Relaxed surfaces of LaSrTe2 (P4/mmm)

Miller indices refer to the conventional cell with roughly a = 4.6 Å, c = 6.5 Å. A slab's termination, or an adsorbate's site, needn't be the most stable one. Unless it was free, the lattice is the bulk crystal's, which may come from another functional.

A (001) slab with SrTe beyond the crystal's formula (La2Sr3Te5), relaxed in r2SCAN+rVV10:
10
Lattice="4.6181 0 0 0 4.6181 0 0 0 28.7386" pbc="T T F"
Te 0 0 7.764
Sr 2.309 2.309 7.878
La 0 0 11.121
Te 2.309 2.309 11.092
Te 0 0 14.369
Sr 2.309 2.309 14.369
La 0 0 17.618
Te 2.309 2.309 17.646
Sr 2.309 2.309 20.86
Te 0 0 20.974

A (001) slab with LaTe beyond the crystal's formula (La3Sr2Te5), relaxed in r2SCAN+rVV10:
10
Lattice="4.6181 0 0 0 4.6181 0 0 0 28.7386" pbc="T T F"
Te 2.309 2.309 7.679
La 0 0 8.001
Sr 2.309 2.309 11.046
Te 0 0 11.139
La 0 0 14.369
Te 2.309 2.309 14.369
Te 0 0 17.599
Sr 2.309 2.309 17.693
La 0 0 20.737
Te 2.309 2.309 21.06
